Relaxed structures from a DFT study of these cases:
- solid Si2H6S (SMILES [SiH3]S[SiH3]); molecular crystal, 8 formula units per primitive cell
- gaseous Si2H6S (SMILES [SiH3]S[SiH3]); 8 formula units per primitive cell

They can include metastable forms, forms that only their symmetry keeps from distorting, and reference structures, such as a clean host or a free molecule. Many lattices were held, and may come from another functional.

The crystal (Si2H6S), relaxed in rev-vdW-DF2 with the lattice free:
{"group": "Pna2_1", "cell": {"a": 8.587, "b": 14.558, "c": 7.902}, "sites": [["H", "4a", 0.0215, 0.9151, 0.9186], ["H", "4a", 0.0248, 0.5733, 0.0919], ["H", "4a", 0.0515, 0.1951, 0.1559], ["H", "4a", 0.0797, 0.7071, 0.385], ["H", "4a", 0.1061, 0.4471, 0.9033], ["H", "4a", 0.1139, 0.7392, 0.0806], ["H", "4a", 0.1336, 0.0146, 0.1363], ["H", "4a", 0.1426, 0.9674, 0.5559], ["H", "4a", 0.1449, 0.264, 0.4226], ["H", "4a", 0.1603, 0.49, 0.3867], ["H", "4a", 0.2401, 0.3222, 0.1515], ["H", "4a", 0.2442, 0.3302, 0.7892], ["S", "4a", 0.0865, 0.1274, 0.7722], ["S", "4a", 0.0911, 0.6254, 0.731], ["Si", "4a", 0.0071, 0.5302, 0.9216], ["Si", "4a", 0.0106, 0.0326, 0.5775], ["Si", "4a", 0.1045, 0.2806, 0.2417], ["Si", "4a", 0.1088, 0.7787, 0.2543]]}

A free molecule (6 H, 1 S and 2 Si atoms), relaxed in rev-vdW-DF2:
9
pbc="F F F"
H -0.085 -1.883 2.332
H 1.202 0.121 1.78
H 1.2 -1.767 0.255
H 0.379 0.146 -2.113
H 0.381 2.034 -0.588
H -1.58 1.602 -1.982
S -1.404 -0.237 0.295
Si 0.376 -0.994 1.23
Si -0.47 0.978 -1.211
